Relaxed crystal structures

Hf (P6/mmm), relaxed in r2SCAN:
{"group": "P6/mmm", "cell": {"a": 4.974, "c": 3.089}, "sites": [["Hf", "1a", 0, 0, 0], ["Hf", "2d", "1/3", "2/3", 0.5]]}

Hf2RuPb (P4/nmm), relaxed in r2SCAN:
{"group": "P4/nmm", "origin": 2, "cell": {"a": 3.256, "c": 16.279}, "sites": [["Pb", "2c", 0.25, 0.25, 0.0963], ["Hf", "2c", 0.25, 0.25, 0.7589], ["Ru", "2c", 0.25, 0.25, 0.3327], ["Hf", "2c", 0.25, 0.25, 0.562]]}

Hf2OsCd (P4/nmm), relaxed in r2SCAN:
{"group": "P4/nmm", "origin": 2, "cell": {"a": 3.22, "c": 14.882}, "sites": [["Cd", "2c", 0.25, 0.25, 0.0659], ["Hf", "2c", 0.25, 0.25, 0.7878], ["Os", "2c", 0.25, 0.25, 0.3165], ["Hf", "2c", 0.25, 0.25, 0.5684]]}

Hf2IrHg (P4/nmm), relaxed in r2SCAN:
{"group": "P4/nmm", "origin": 2, "cell": {"a": 3.122, "c": 15.872}, "sites": [["Hg", "2c", 0.25, 0.25, 0.0723], ["Hf", "2c", 0.25, 0.25, 0.7899], ["Ir", "2c", 0.25, 0.25, 0.3197], ["Hf", "2c", 0.25, 0.25, 0.5671]]}

Hf3Sb2 (I4/mmm), relaxed in r2SCAN:
{"group": "I4/mmm", "cell": {"a": 3.931, "c": 14.838}, "sites": [["Hf", "2a", 0, 0, 0], ["Hf", "4e", 0, 0, 0.3944], ["Sb", "4e", 0, 0, 0.1893]]}

Hf2GeSi (Pmma), relaxed in r2SCAN:
{"group": "Pmma", "cell": {"a": 3.773, "b": 3.732, "c": 9.919}, "sites": [["Hf", "2e", 0.25, 0, 0.1406], ["Ge", "2e", 0.25, 0, 0.4122], ["Hf", "2f", 0.25, 0.5, 0.65], ["Si", "2f", 0.25, 0.5, 0.9209]]}

Hf2SnSi (Pmma), relaxed in r2SCAN:
{"group": "Pmma", "cell": {"a": 3.96, "b": 3.793, "c": 10.47}, "sites": [["Hf", "2e", 0.25, 0, 0.1293], ["Sn", "2e", 0.25, 0, 0.4041], ["Hf", "2f", 0.25, 0.5, 0.6726], ["Si", "2f", 0.25, 0.5, 0.9263]]}

Hf2GaGe (Pmma), relaxed in r2SCAN:
{"group": "Pmma", "cell": {"a": 3.809, "b": 3.82, "c": 10.033}, "sites": [["Hf", "2e", 0.25, 0, 0.1418], ["Ge", "2e", 0.25, 0, 0.4102], ["Hf", "2f", 0.25, 0.5, 0.643], ["Ga", "2f", 0.25, 0.5, 0.9177]]}

Hf2Ge2H (Amm2), relaxed in r2SCAN:
{"group": "Amm2", "cell": {"a": 4.087, "b": 3.669, "c": 9.959}, "sites": [["Hf", "2a", 0, 0, 0.1428], ["Hf", "2b", 0.5, 0, 0.8482], ["Ge", "2a", 0, 0, 0.4187], ["Ge", "2b", 0.5, 0, 0.5741], ["H", "2a", 0, 0, 0.7423]]}

Hf2Au2H (P-4m2), relaxed in r2SCAN:
{"group": "P-4m2", "cell": {"a": 3.511, "c": 6.411}, "sites": [["Au", "2g", 0, 0.5, 0.1215], ["Hf", "2g", 0, 0.5, 0.6597], ["H", "1d", 0, 0, 0.5]]}

HfGe (I41/amd), relaxed in r2SCAN:
{"group": "I4_1/amd", "origin": 2, "cell": {"a": 3.81, "c": 20}, "sites": [["Hf", "8e", 0, 0.25, 0.1797], ["Ge", "8e", 0, 0.25, 0.0453]]}

HfGe (P213), relaxed in r2SCAN:
{"group": "P2_13", "cell": {"a": 5.332}, "sites": [["Hf", "4a", 0.1453, 0.1453, 0.1453], ["Ge", "4a", 0.8407, 0.8407, 0.8407]]}

Hf4Ge4H (R3m), relaxed in r2SCAN:
{"group": "R3m", "cell": {"a": 7.744, "c": 9.302}, "sites": [["Hf", "3a", 0, 0, 0], ["Hf", "9b", 0.1588, 0.8412, 0.3376], ["Ge", "3a", 0, 0, 0.5305], ["Ge", "9b", 0.165, 0.835, 0.8323], ["H", "3a", 0, 0, 0.3417]]}
